Relaxed surfaces of Os3W14Ir15 (Pm)

Miller indices refer to the conventional cell with roughly a = 9.6 Å, b = 8.9 Å, c = 5.5 Å, beta = 90.0°. A slab's termination, or an adsorbate's site, needn't be the most stable one. Unless it was free, the lattice is the bulk crystal's, which may come from another functional.

A (100) slab (15 Ir, 3 Os and 14 W atoms), relaxed in RPBE with the first 16 atoms held:
32
Lattice="5.5801 0 0 0 8.962 0 0 0 22.7777" pbc="T T F"
Ir 1.406 2.248 6.233
Ir 4.179 2.249 6.231
Ir 1.406 6.714 6.233
Ir 4.179 6.713 6.231
W 2.808 0 6.854
W 5.572 0 6.881
W 0.004 4.481 6.881
Os 2.793 4.481 6.884
W 5.568 2.222 8.542
W 2.798 2.256 8.502
W 2.798 6.706 8.502
W 5.568 6.74 8.542
Ir 1.398 0 9.306
Os 4.194 0 9.266
Ir 1.407 4.481 9.288
Ir 4.174 4.481 9.277
Ir 1.387 2.236 11.008
Ir 4.192 2.239 11.004
Ir 1.387 6.726 11.008
Ir 4.192 6.723 11.004
W 2.792 0 11.739
Os 5.576 0 11.734
W 0.002 4.481 11.758
W 2.787 4.481 11.752
W 0 2.213 13.365
W 2.791 2.242 13.424
W 0 6.749 13.365
W 2.791 6.72 13.424
Ir 1.4 0 14.066
Ir 4.183 0 14.064
Ir 1.388 4.481 14.068
Ir 4.192 4.481 14.068

A (100) slab with N added as an adsorbate (30 Ir, 1 N, 6 Os and 28 W atoms), relaxed in RPBE with the first 32 atoms held:
65
Lattice="5.5801 8.962 0 -5.5801 8.962 0 0 0 22.7777" pbc="T T F"
Ir -1.401 2.249 6.231
Ir -4.174 6.714 6.233
Ir -1.401 6.713 6.231
Ir 1.406 6.714 6.233
Ir 4.179 6.713 6.231
Ir -4.174 11.21 6.233
Ir -1.401 11.211 6.231
Ir 1.406 11.21 6.233
Os -2.787 4.481 6.884
W 0.004 4.481 6.881
W -2.772 8.962 6.854
W -0.008 8.962 6.881
W 2.808 8.962 6.854
W 5.572 8.962 6.881
Os -2.787 13.443 6.884
W 0.004 13.443 6.881
W -0.013 2.222 8.542
W -2.782 6.706 8.502
W -0.013 6.74 8.542
W 2.798 6.706 8.502
W -2.782 11.217 8.502
W -0.013 11.184 8.542
W 2.798 11.217 8.502
W -0.013 15.702 8.542
Ir -1.406 4.481 9.277
Ir 1.407 4.481 9.288
Ir -4.182 8.962 9.306
Os -1.387 8.962 9.266
Ir 1.398 8.962 9.306
Os 4.194 8.962 9.266
Ir -1.406 13.443 9.277
Ir 1.407 13.443 9.288
Ir -1.389 2.241 11
Ir 1.39 2.233 11.011
Ir -1.39 6.718 10.998
Ir 1.389 6.726 11.008
Ir -1.388 11.2 10.996
Ir 1.391 11.193 11.007
Ir -1.384 15.685 11.024
Ir 1.393 15.678 10.997
W 0.003 4.476 11.747
W -2.784 8.945 11.735
Os -0.008 8.961 11.718
W 2.791 13.438 11.741
Os 0.001 17.92 11.731
W 2.8 8.953 11.75
W -2.786 13.441 11.758
W 0.001 13.435 11.762
W -0.006 2.187 13.362
W -2.733 6.719 13.422
W -0.081 6.777 13.364
W -2.791 11.245 13.415
W -0.003 11.191 13.358
W 2.786 11.201 13.422
W 0.114 15.772 13.421
W 2.642 6.722 13.492
Ir -1.381 4.474 14.047
Ir 1.359 4.47 14.057
Ir -4.151 8.994 14.078
Ir -1.404 8.98 14.06
Ir 1.384 8.981 14.07
Ir 4.177 9.014 14.102
Ir -1.377 13.381 14.083
Ir 1.412 13.425 14.053
N -1.379 15.593 14.65

A (100) slab with N added as an adsorbate (30 Ir, 1 N, 6 Os and 28 W atoms), relaxed in RPBE with the first 32 atoms held:
65
Lattice="5.5801 8.962 0 -5.5801 8.962 0 0 0 22.7777" pbc="T T F"
Ir -1.388 4.481 6.231
Ir 1.387 4.481 6.231
Ir -4.18 8.962 6.229
Ir -1.396 8.962 6.231
Ir 1.4 8.962 6.229
Ir 4.184 8.962 6.231
Ir -1.388 13.443 6.231
Ir 1.387 13.443 6.231
W 0 2.219 6.93
W -2.788 6.722 6.872
W 0 6.743 6.93
W 2.792 6.722 6.872
W -2.788 11.202 6.872
W 0 11.181 6.93
W 2.792 11.202 6.872
W 0 15.705 6.93
W 2.786 4.481 8.546
W 2.786 13.443 8.546
W 0.002 4.481 8.555
W -2.787 8.962 8.572
Os -0.005 8.962 8.555
W 2.793 8.962 8.572
Os 5.575 8.962 8.555
W 0.002 13.443 8.555
Ir -1.386 2.235 9.289
Ir 1.385 2.231 9.289
Ir -1.386 6.727 9.289
Ir 1.385 6.731 9.289
Ir -1.386 11.197 9.289
Ir 1.385 11.193 9.289
Ir -1.386 15.689 9.289
Ir 1.385 15.693 9.289
Ir -1.406 4.48 11.008
Ir 1.4 4.481 11.007
Ir -4.186 8.962 10.983
Ir 1.39 8.962 10.983
Os 4.192 8.962 11.039
Ir -1.406 13.444 11.008
Ir 1.4 13.443 11.007
Os -1.391 8.962 11.051
W -0.013 2.225 11.761
W -2.779 6.715 11.805
W -0.017 6.732 11.771
W 2.797 6.716 11.785
W -2.779 11.209 11.805
W -0.017 11.192 11.771
W 2.797 11.208 11.785
W -0.013 15.699 11.761
Os -2.78 4.5 13.408
W -0.009 4.507 13.41
W 2.873 8.962 13.449
W 5.489 8.962 13.424
Os -2.78 13.424 13.408
W -0.009 13.417 13.41
W -2.939 8.962 13.495
W 0.126 8.962 13.468
Ir -1.405 2.265 14.059
Ir 1.392 2.273 14.061
Ir -1.401 6.662 14.109
Ir 1.426 6.695 14.06
Ir 1.426 11.229 14.06
Ir -1.401 11.262 14.109
Ir -1.405 15.659 14.059
Ir 1.392 15.651 14.061
N -1.399 8.962 14.667

A (100) slab with O added as an adsorbate (30 Ir, 1 O, 6 Os and 28 W atoms), relaxed in RPBE with the first 32 atoms held:
65
Lattice="5.5801 8.962 0 -5.5801 8.962 0 0 0 22.7777" pbc="T T F"
Ir -1.401 2.249 6.231
Ir -4.174 6.714 6.233
Ir -1.401 6.713 6.231
Ir 1.406 6.714 6.233
Ir 4.179 6.713 6.231
Ir -4.174 11.21 6.233
Ir -1.401 11.211 6.231
Ir 1.406 11.21 6.233
Os -2.787 4.481 6.884
W 0.004 4.481 6.881
W -2.772 8.962 6.854
W -0.008 8.962 6.881
W 2.808 8.962 6.854
W 5.572 8.962 6.881
Os -2.787 13.443 6.884
W 0.004 13.443 6.881
W -0.013 2.222 8.542
W -2.782 6.706 8.502
W -0.013 6.74 8.542
W 2.798 6.706 8.502
W -2.782 11.217 8.502
W -0.013 11.184 8.542
W 2.798 11.217 8.502
W -0.013 15.702 8.542
Ir -1.406 4.481 9.277
Ir 1.407 4.481 9.288
Ir -4.182 8.962 9.306
Os -1.387 8.962 9.266
Ir 1.398 8.962 9.306
Os 4.194 8.962 9.266
Ir -1.406 13.443 9.277
Ir 1.407 13.443 9.288
Ir -1.389 2.239 10.992
Ir 1.388 2.234 11.008
Ir -1.383 6.718 11.017
Ir 1.391 6.721 11.011
Ir -1.388 11.2 11
Ir 1.389 11.196 11.009
Ir -1.388 15.682 11.003
Ir 1.386 15.687 11.016
W -2.786 8.94 11.744
Os -0.001 8.948 11.737
W 2.796 8.952 11.734
Os 5.574 8.96 11.719
W -2.789 13.44 11.74
W -0.001 13.434 11.746
W 0.007 4.475 11.762
W 2.789 13.443 11.76
W -0.015 2.222 13.352
W 2.783 6.72 13.418
W 0.028 6.811 13.414
W -2.8 11.224 13.414
W 0.008 11.178 13.36
W 2.793 11.23 13.409
W -0.011 15.732 13.361
W -2.837 6.758 13.476
Ir -1.379 4.422 14.072
Ir 1.406 4.459 14.06
Ir -4.186 8.983 14.066
Ir 1.415 8.986 14.07
Ir 4.179 8.967 14.059
Ir -1.398 9.051 14.099
Ir 1.369 13.438 14.055
Ir -1.383 13.453 14.059
O -1.37 6.57 14.888

A (100) slab with O added as an adsorbate (30 Ir, 1 O, 6 Os and 28 W atoms), relaxed in RPBE with the first 32 atoms held:
65
Lattice="5.5801 8.962 0 -5.5801 8.962 0 0 0 22.7777" pbc="T T F"
Ir -1.388 4.481 6.231
Ir 1.387 4.481 6.231
Ir -4.18 8.962 6.229
Ir -1.396 8.962 6.231
Ir 1.4 8.962 6.229
Ir 4.184 8.962 6.231
Ir -1.388 13.443 6.231
Ir 1.387 13.443 6.231
W 0 2.219 6.93
W -2.788 6.722 6.872
W 0 6.743 6.93
W 2.792 6.722 6.872
W -2.788 11.202 6.872
W 0 11.181 6.93
W 2.792 11.202 6.872
W 0 15.705 6.93
W 2.786 4.481 8.546
W 2.786 13.443 8.546
W 0.002 4.481 8.555
W -2.787 8.962 8.572
Os -0.005 8.962 8.555
W 2.793 8.962 8.572
Os 5.575 8.962 8.555
W 0.002 13.443 8.555
Ir -1.386 2.235 9.289
Ir 1.385 2.231 9.289
Ir -1.386 6.727 9.289
Ir 1.385 6.731 9.289
Ir -1.386 11.197 9.289
Ir 1.385 11.193 9.289
Ir -1.386 15.689 9.289
Ir 1.385 15.693 9.289
Ir -1.404 4.481 10.998
Ir 1.399 4.479 11.004
Ir -4.185 8.961 10.994
Ir 1.391 8.959 10.993
Os 4.194 8.965 11.041
Ir -1.404 13.445 11.007
Ir 1.402 13.44 11.005
Os -1.389 8.96 11.06
W -0.01 2.224 11.761
W -2.789 6.71 11.796
W -0.011 6.73 11.771
W 2.799 6.707 11.783
W -2.779 11.197 11.802
W -0.012 11.172 11.77
W 2.8 11.209 11.789
W -0.015 15.695 11.754
Os -2.775 4.496 13.39
W -0.002 4.511 13.4
Os 2.788 4.486 13.4
W 2.81 8.982 13.442
W 5.561 8.966 13.417
W 0.011 13.468 13.404
W -2.82 9.017 13.491
W 0.014 9 13.47
Ir -1.399 2.264 14.062
Ir 1.404 2.275 14.065
Ir -1.412 6.655 14.079
Ir 1.421 6.71 14.05
Ir 4.171 6.717 14.06
Ir 1.413 11.24 14.065
Ir -1.38 11.318 14.101
Ir 1.391 15.663 14.054
O -1.386 8.674 14.931

A (100) slab with O added as an adsorbate (30 Ir, 1 O, 6 Os and 28 W atoms), relaxed in RPBE with the first 32 atoms held:
65
Lattice="5.5801 8.962 0 -5.5801 8.962 0 0 0 22.7777" pbc="T T F"
Ir -1.388 4.481 6.231
Ir 1.387 4.481 6.231
Ir -4.18 8.962 6.229
Ir -1.396 8.962 6.231
Ir 1.4 8.962 6.229
Ir 4.184 8.962 6.231
Ir -1.388 13.443 6.231
Ir 1.387 13.443 6.231
W 0 2.219 6.93
W -2.788 6.722 6.872
W 0 6.743 6.93
W 2.792 6.722 6.872
W -2.788 11.202 6.872
W 0 11.181 6.93
W 2.792 11.202 6.872
W 0 15.705 6.93
W 2.786 4.481 8.546
W 2.786 13.443 8.546
W 0.002 4.481 8.555
W -2.787 8.962 8.572
Os -0.005 8.962 8.555
W 2.793 8.962 8.572
Os 5.575 8.962 8.555
W 0.002 13.443 8.555
Ir -1.386 2.235 9.289
Ir 1.385 2.231 9.289
Ir -1.386 6.727 9.289
Ir 1.385 6.731 9.289
Ir -1.386 11.197 9.289
Ir 1.385 11.193 9.289
Ir -1.386 15.689 9.289
Ir 1.385 15.693 9.289
Ir -1.406 4.481 10.967
Ir 1.407 4.481 10.958
Os -1.383 8.941 11.039
Ir 1.384 8.942 10.99
Ir -4.196 8.982 10.99
Os 4.197 8.983 11.039
Ir -1.392 13.443 11.018
Ir 1.392 13.443 11.012
W -0.01 11.182 11.747
W -0.01 15.704 11.747
W -0.007 2.29 11.824
W -2.779 6.701 11.782
W -0.007 6.672 11.824
W 2.794 6.701 11.776
W -2.786 11.223 11.776
W 2.801 11.223 11.782
Os -2.751 4.481 13.405
Os 2.75 4.481 13.4
W -2.784 8.962 13.442
W -0.021 9.031 13.414
W 2.796 8.962 13.442
W 0.007 13.443 13.4
W -0.021 17.854 13.414
Ir 1.39 2.238 14.041
Ir 1.39 6.724 14.041
Ir -4.162 6.699 14.054
Ir -1.396 6.724 14.058
Ir 4.158 6.697 14.054
Ir -1.422 11.227 14.054
Ir 1.418 11.225 14.054
Ir 4.184 11.2 14.058
W 0.002 4.481 14.545
O 0.009 4.481 16.253

A (010) slab (15 Ir, 3 Os and 14 W atoms), relaxed in RPBE with the first 16 atoms held:
32
Lattice="5.5801 0 0 0.0029 9.7333 0 0 0 21.4765" pbc="T T F"
W 5.579 0.807 6.234
Ir 1.413 3.301 6.196
Ir 4.168 3.308 6.201
Os 2.79 5.633 6.232
W 0.005 5.674 6.248
Ir 1.402 8.166 6.191
Ir 4.183 8.171 6.19
W 2.789 0.803 6.251
W 2.798 4.061 8.345
Ir 1.407 6.441 8.349
Ir 4.179 6.443 8.346
Ir 1.385 1.574 8.37
Ir 4.194 1.574 8.366
W 5.568 4.02 8.379
W 0.002 8.93 8.383
W 2.793 8.892 8.355
Ir 1.394 3.263 10.617
Os 4.195 3.299 10.648
Ir 1.393 8.157 10.606
Ir 4.196 8.155 10.607
W 2.792 0.851 10.689
Os 5.576 0.852 10.674
W 2.797 5.7 10.704
W 5.573 5.696 10.683
W 5.582 8.945 12.733
Ir 1.403 1.541 12.822
Ir 4.178 1.548 12.824
W 2.807 4.025 12.764
W 5.574 4.044 12.778
Ir 1.394 6.437 12.839
Ir 4.19 6.432 12.847
W 2.794 8.894 12.772

A (010) slab (15 Ir, 3 Os and 14 W atoms), relaxed in RPBE with the first 16 atoms held:
32
Lattice="5.5801 0 0 0.0029 9.7333 0 0 0 21.4765" pbc="T T F"
Ir 1.406 1.545 6.207
Ir 4.176 1.556 6.209
W 5.572 4.048 6.246
Ir 1.397 6.429 6.196
Ir 4.19 6.429 6.188
W 2.794 8.909 6.242
W 2.806 4.041 6.265
W 5.581 8.958 6.271
Os 5.575 0.84 8.376
W 2.793 0.857 8.376
Ir 1.398 3.257 8.376
Os 4.194 3.297 8.376
W 2.803 5.705 8.376
W 5.574 5.695 8.376
Ir 1.389 8.151 8.376
Ir 4.2 8.151 8.376
Ir 1.387 1.572 10.638
Ir 4.192 1.57 10.642
Ir 1.402 6.435 10.64
Ir 4.182 6.445 10.646
W 2.798 4.05 10.705
W 5.575 4.015 10.687
W 0.003 8.913 10.692
W 2.794 8.897 10.687
W 2.789 0.814 12.771
W 5.58 0.817 12.789
Ir 1.415 3.306 12.838
Ir 4.169 3.311 12.833
Os 2.79 5.645 12.779
W 0.004 5.69 12.767
Ir 1.406 8.164 12.837
Ir 4.179 8.172 12.842

A (010) slab with N added as an adsorbate (30 Ir, 1 N, 6 Os and 28 W atoms), relaxed in RPBE with the first 32 atoms held:
65
Lattice="-11.1601 0 0 5.5772 -9.7333 0 0 0 21.4765" pbc="T T F"
W -5.584 -8.926 6.234
W -0.004 -8.926 6.234
Ir -6.995 -6.425 6.201
Ir -4.17 -6.433 6.196
Ir -1.415 -6.425 6.201
Ir 1.411 -6.433 6.196
Os -8.373 -4.1 6.232
W -5.578 -4.059 6.248
Os -2.793 -4.1 6.232
W 0.002 -4.059 6.248
Ir -9.761 -1.567 6.191
Ir -6.98 -1.562 6.19
Ir -4.181 -1.567 6.191
Ir -1.4 -1.562 6.19
W -2.794 -8.931 6.251
W 2.786 -8.931 6.251
W -2.785 -5.672 8.345
W 2.795 -5.672 8.345
Ir -6.984 -3.29 8.346
Ir -4.176 -3.292 8.349
Ir -1.404 -3.29 8.346
Ir 1.405 -3.292 8.349
Ir -4.198 -8.159 8.37
Ir -1.389 -8.159 8.366
Ir 1.382 -8.159 8.37
Ir 4.191 -8.159 8.366
W -5.596 -5.713 8.379
W -0.015 -5.713 8.379
W -8.37 -0.841 8.355
W -5.581 -0.803 8.383
W -2.79 -0.841 8.355
W -0.001 -0.803 8.383
Ir -4.191 -6.463 10.604
Ir 1.39 -6.475 10.603
Os -6.971 -6.431 10.645
Os -1.389 -6.438 10.644
Ir -9.77 -1.579 10.609
Ir -6.968 -1.574 10.609
Ir -4.188 -1.582 10.598
Ir -1.387 -1.576 10.611
Os -5.585 -8.874 10.662
W -2.804 -8.878 10.674
Os -0.004 -8.879 10.673
W 2.78 -8.885 10.692
W -8.367 -4.023 10.707
W -5.596 -4.033 10.673
W -2.784 -4.029 10.697
W -0.008 -4.033 10.686
W -5.54 -0.786 12.739
Ir -1.409 -8.186 12.814
Ir 1.398 -8.18 12.826
Ir 4.178 -8.181 12.816
Ir -4.176 -8.115 12.799
W -5.597 -5.685 12.775
W -2.774 -5.713 12.759
W -0.006 -5.691 12.774
W 2.797 -5.707 12.757
Ir -6.946 -3.323 12.838
Ir -4.194 -3.294 12.834
Ir -1.432 -3.336 12.838
W -8.311 -0.811 12.843
W -2.832 -0.833 12.776
W -0.055 -0.771 12.791
Ir 1.389 -3.388 12.885
N -9.809 -1.542 13.882

A (010) slab with N added as an adsorbate (30 Ir, 1 N, 6 Os and 28 W atoms), relaxed in RPBE with the first 32 atoms held:
65
Lattice="-11.1601 0 0 5.5772 -9.7333 0 0 0 21.4765" pbc="T T F"
Ir -4.177 -8.188 6.207
Ir -1.407 -8.177 6.209
Ir 1.403 -8.188 6.207
Ir 4.173 -8.177 6.209
W -5.591 -5.685 6.246
W -0.011 -5.685 6.246
Ir -6.973 -3.304 6.188
Ir -4.186 -3.304 6.196
Ir -1.393 -3.304 6.188
Ir 1.394 -3.304 6.196
W -8.369 -0.825 6.242
W -2.788 -0.825 6.242
W -2.777 -5.692 6.265
W 2.803 -5.692 6.265
W -5.582 -0.776 6.271
W -0.002 -0.776 6.271
Os -5.588 -8.893 8.376
W -2.79 -8.877 8.376
Os -0.008 -8.893 8.376
W 2.79 -8.877 8.376
Ir -4.185 -6.477 8.376
Ir 1.395 -6.477 8.376
Os -6.969 -6.437 8.376
Os -1.389 -6.437 8.376
W -8.36 -4.028 8.376
W -5.589 -4.039 8.376
W -2.78 -4.028 8.376
W -0.009 -4.039 8.376
Ir -9.774 -1.582 8.376
Ir -6.963 -1.582 8.376
Ir -4.194 -1.582 8.376
Ir -1.383 -1.582 8.376
Ir -4.196 -8.159 10.643
Ir -1.393 -8.159 10.64
Ir 1.382 -8.165 10.634
Ir 4.188 -8.156 10.632
Ir -6.98 -3.294 10.632
Ir -4.181 -3.295 10.637
Ir -1.402 -3.285 10.634
Ir 1.396 -3.296 10.631
W -5.586 -5.715 10.679
W -2.79 -5.692 10.706
W -0.011 -5.723 10.696
W 2.79 -5.684 10.698
W -8.364 -0.843 10.67
W -5.585 -0.822 10.666
W -2.788 -0.834 10.695
W -0.003 -0.815 10.696
W -2.867 -8.952 12.834
W -5.628 -8.906 12.797
W 2.832 -8.919 12.784
Ir -6.995 -6.415 12.831
Ir -4.208 -6.392 12.831
Ir 1.444 -6.405 12.832
Os -8.372 -4.079 12.773
Os -2.785 -4.08 12.771
W 0 -4.053 12.76
W -5.574 -4.042 12.766
Ir -9.75 -1.565 12.83
Ir -6.974 -1.627 12.803
Ir -4.184 -1.569 12.826
Ir -1.402 -1.563 12.846
W 0.056 -8.929 12.86
Ir -1.42 -6.343 12.891
N -1.405 -8.177 13.89

A (010) slab with N added as an adsorbate (30 Ir, 1 N, 6 Os and 28 W atoms), relaxed in RPBE with the first 32 atoms held:
65
Lattice="-11.1601 0 0 5.5772 -9.7333 0 0 0 21.4765" pbc="T T F"
W -5.584 -8.926 6.234
W -0.004 -8.926 6.234
Ir -6.995 -6.425 6.201
Ir -4.17 -6.433 6.196
Ir -1.415 -6.425 6.201
Ir 1.411 -6.433 6.196
Os -8.373 -4.1 6.232
W -5.578 -4.059 6.248
Os -2.793 -4.1 6.232
W 0.002 -4.059 6.248
Ir -9.761 -1.567 6.191
Ir -6.98 -1.562 6.19
Ir -4.181 -1.567 6.191
Ir -1.4 -1.562 6.19
W -2.794 -8.931 6.251
W 2.786 -8.931 6.251
W -2.785 -5.672 8.345
W 2.795 -5.672 8.345
Ir -6.984 -3.29 8.346
Ir -4.176 -3.292 8.349
Ir -1.404 -3.29 8.346
Ir 1.405 -3.292 8.349
Ir -4.198 -8.159 8.37
Ir -1.389 -8.159 8.366
Ir 1.382 -8.159 8.37
Ir 4.191 -8.159 8.366
W -5.596 -5.713 8.379
W -0.015 -5.713 8.379
W -8.37 -0.841 8.355
W -5.581 -0.803 8.383
W -2.79 -0.841 8.355
W -0.001 -0.803 8.383
Ir -4.196 -6.467 10.58
Ir 1.404 -6.475 10.587
Os -6.966 -6.442 10.648
Ir -9.77 -1.58 10.595
Ir -6.968 -1.577 10.597
Ir -4.182 -1.579 10.599
Ir -1.386 -1.588 10.599
Os -5.582 -8.883 10.671
W -2.799 -8.871 10.677
Os 0 -8.87 10.671
W 2.783 -8.878 10.687
Os -1.384 -6.429 10.71
W -8.357 -4.035 10.696
W -5.596 -4.039 10.673
W -2.796 -4.026 10.719
W 0 -4.029 10.696
W -5.569 -0.796 12.726
W 0.003 -0.797 12.726
Ir -4.18 -8.18 12.818
Ir -1.411 -8.245 12.818
Ir 1.394 -8.181 12.823
Ir 4.181 -8.197 12.824
W -2.821 -5.753 12.845
W -5.627 -5.691 12.785
W 2.855 -5.707 12.777
Ir -6.974 -3.306 12.846
Ir -4.218 -3.281 12.823
Ir 1.417 -3.29 12.826
W -8.377 -0.837 12.763
W -2.79 -0.825 12.773
W 0.055 -5.721 12.851
Ir -1.397 -3.193 12.884
N -1.399 -4.977 13.937

A (010) slab with O added as an adsorbate (30 Ir, 1 O, 6 Os and 28 W atoms), relaxed in RPBE with the first 32 atoms held:
65
Lattice="-11.1601 0 0 5.5772 -9.7333 0 0 0 21.4765" pbc="T T F"
W -5.584 -8.926 6.234
W -0.004 -8.926 6.234
Ir -6.995 -6.425 6.201
Ir -4.17 -6.433 6.196
Ir -1.415 -6.425 6.201
Ir 1.411 -6.433 6.196
Os -8.373 -4.1 6.232
W -5.578 -4.059 6.248
Os -2.793 -4.1 6.232
W 0.002 -4.059 6.248
Ir -9.761 -1.567 6.191
Ir -6.98 -1.562 6.19
Ir -4.181 -1.567 6.191
Ir -1.4 -1.562 6.19
W -2.794 -8.931 6.251
W 2.786 -8.931 6.251
W -2.785 -5.672 8.345
W 2.795 -5.672 8.345
Ir -6.984 -3.29 8.346
Ir -4.176 -3.292 8.349
Ir -1.404 -3.29 8.346
Ir 1.405 -3.292 8.349
Ir -4.198 -8.159 8.37
Ir -1.389 -8.159 8.366
Ir 1.382 -8.159 8.37
Ir 4.191 -8.159 8.366
W -5.596 -5.713 8.379
W -0.015 -5.713 8.379
W -8.37 -0.841 8.355
W -5.581 -0.803 8.383
W -2.79 -0.841 8.355
W -0.001 -0.803 8.383
Ir -4.191 -6.473 10.611
Ir 1.389 -6.457 10.605
Os -6.97 -6.439 10.642
Os -1.39 -6.43 10.646
Ir -9.768 -1.578 10.601
Ir -6.96 -1.57 10.622
Ir -4.19 -1.583 10.605
Ir -1.392 -1.571 10.62
Os -5.586 -8.877 10.671
W -2.796 -8.881 10.687
Os -0.008 -8.873 10.667
W 2.782 -8.876 10.682
W -8.363 -4.026 10.695
W -5.583 -4.032 10.688
W -2.793 -4.024 10.71
W -0.015 -4.03 10.673
W 0.021 -0.783 12.737
Ir -4.179 -8.186 12.825
Ir -1.397 -8.19 12.817
Ir 4.171 -8.19 12.816
Ir 1.402 -8.106 12.796
W -5.583 -5.695 12.772
W -2.786 -5.709 12.76
W -0.017 -5.681 12.774
W 2.809 -5.71 12.758
Ir -7.003 -3.328 12.836
Ir -1.372 -3.316 12.839
Ir 1.387 -3.29 12.832
W -8.387 -0.83 12.77
W -5.619 -0.755 12.78
W -2.739 -0.795 12.817
Ir -4.19 -3.426 12.898
O -4.234 -1.488 13.993

A (010) slab with O added as an adsorbate (30 Ir, 1 O, 6 Os and 28 W atoms), relaxed in RPBE with the first 32 atoms held:
65
Lattice="-11.1601 0 0 5.5772 -9.7333 0 0 0 21.4765" pbc="T T F"
Ir -4.177 -8.188 6.207
Ir -1.407 -8.177 6.209
Ir 1.403 -8.188 6.207
Ir 4.173 -8.177 6.209
W -5.591 -5.685 6.246
W -0.011 -5.685 6.246
Ir -6.973 -3.304 6.188
Ir -4.186 -3.304 6.196
Ir -1.393 -3.304 6.188
Ir 1.394 -3.304 6.196
W -8.369 -0.825 6.242
W -2.788 -0.825 6.242
W -2.777 -5.692 6.265
W 2.803 -5.692 6.265
W -5.582 -0.776 6.271
W -0.002 -0.776 6.271
Os -5.588 -8.893 8.376
W -2.79 -8.877 8.376
Os -0.008 -8.893 8.376
W 2.79 -8.877 8.376
Ir -4.185 -6.477 8.376
Ir 1.395 -6.477 8.376
Os -6.969 -6.437 8.376
Os -1.389 -6.437 8.376
W -8.36 -4.028 8.376
W -5.589 -4.039 8.376
W -2.78 -4.028 8.376
W -0.009 -4.039 8.376
Ir -9.774 -1.582 8.376
Ir -6.963 -1.582 8.376
Ir -4.194 -1.582 8.376
Ir -1.383 -1.582 8.376
Ir -4.203 -8.166 10.644
Ir -1.391 -8.158 10.637
Ir 4.187 -8.154 10.637
Ir -6.982 -3.285 10.639
Ir -4.184 -3.297 10.63
Ir -1.399 -3.301 10.635
Ir 1.398 -3.296 10.635
Ir 1.387 -8.163 10.651
W -5.594 -5.724 10.696
W -2.789 -5.687 10.697
W -0.005 -5.719 10.679
W 2.797 -5.693 10.711
W -8.366 -0.835 10.69
W -5.584 -0.817 10.693
W -2.786 -0.843 10.676
W -0.003 -0.825 10.678
W -5.532 -8.953 12.835
W 2.721 -8.962 12.817
W -2.773 -8.918 12.776
W -0.029 -8.91 12.794
Ir -4.143 -6.407 12.833
Ir -1.415 -6.419 12.832
Ir 1.381 -6.395 12.834
Os -8.365 -4.077 12.775
Os -2.793 -4.082 12.775
W -5.584 -4.049 12.762
W 0.009 -4.042 12.767
Ir -9.763 -1.567 12.829
Ir -6.983 -1.558 12.846
Ir -4.167 -1.559 12.834
Ir -1.399 -1.64 12.805
Ir -6.992 -6.314 12.897
O 4.173 -8.241 14.001

A (010) slab with O added as an adsorbate (30 Ir, 1 O, 6 Os and 28 W atoms), relaxed in RPBE with the first 32 atoms held:
65
Lattice="-11.1601 0 0 5.5772 -9.7333 0 0 0 21.4765" pbc="T T F"
W -5.584 -8.926 6.234
W -0.004 -8.926 6.234
Ir -6.995 -6.425 6.201
Ir -4.17 -6.433 6.196
Ir -1.415 -6.425 6.201
Ir 1.411 -6.433 6.196
Os -8.373 -4.1 6.232
W -5.578 -4.059 6.248
Os -2.793 -4.1 6.232
W 0.002 -4.059 6.248
Ir -9.761 -1.567 6.191
Ir -6.98 -1.562 6.19
Ir -4.181 -1.567 6.191
Ir -1.4 -1.562 6.19
W -2.794 -8.931 6.251
W 2.786 -8.931 6.251
W -2.785 -5.672 8.345
W 2.795 -5.672 8.345
Ir -6.984 -3.29 8.346
Ir -4.176 -3.292 8.349
Ir -1.404 -3.29 8.346
Ir 1.405 -3.292 8.349
Ir -4.198 -8.159 8.37
Ir -1.389 -8.159 8.366
Ir 1.382 -8.159 8.37
Ir 4.191 -8.159 8.366
W -5.596 -5.713 8.379
W -0.015 -5.713 8.379
W -8.37 -0.841 8.355
W -5.581 -0.803 8.383
W -2.79 -0.841 8.355
W -0.001 -0.803 8.383
Ir -4.186 -6.47 10.619
Ir 1.388 -6.469 10.629
Os -6.967 -6.434 10.645
Ir -9.766 -1.578 10.599
Ir -6.967 -1.582 10.603
Ir -4.189 -1.579 10.6
Ir -1.387 -1.569 10.594
Os -5.588 -8.872 10.666
W -2.784 -8.871 10.691
Os -0.017 -8.869 10.682
W 2.791 -8.875 10.678
Os -1.384 -6.44 10.651
W -8.362 -4.032 10.705
W -5.591 -4.039 10.682
W -2.781 -4.02 10.695
W -0.01 -4.028 10.668
W -5.588 -0.794 12.731
W 0.008 -0.789 12.726
Ir -4.205 -8.216 12.819
Ir 1.424 -8.218 12.816
Ir 4.181 -8.185 12.823
W -5.612 -5.69 12.785
W -2.833 -5.676 12.799
W 0.041 -5.665 12.816
W 2.829 -5.708 12.772
Ir -4.181 -3.299 12.831
Ir 1.382 -3.3 12.831
Ir -1.392 -3.221 12.818
W -8.36 -0.827 12.765
W -2.793 -0.833 12.767
Ir -1.391 -8.267 12.873
Ir -6.974 -3.31 12.853
O -1.391 -6.36 14.021
